Relaxed crystal structures

CoSn4 (Ccce), relaxed in r2SCAN:
{"group": "Ccce", "origin": 2, "cell": {"a": 6.184, "b": 11.729, "c": 6.169}, "sites": [["Co", "4a", 0, 0.25, 0.25], ["Sn", "16i", 0.198, 0.1241, 0.5533]]}

YCoSn (Pnma), no spin, relaxed in r2SCAN:
{"group": "Pnma", "cell": {"a": 7.309, "b": 4.533, "c": 7.274}, "sites": [["Y", "4c", 0.0238, 0.25, 0.2017], ["Co", "4c", 0.3538, 0.25, 0.9431], ["Sn", "4c", 0.204, 0.25, 0.6106]]}
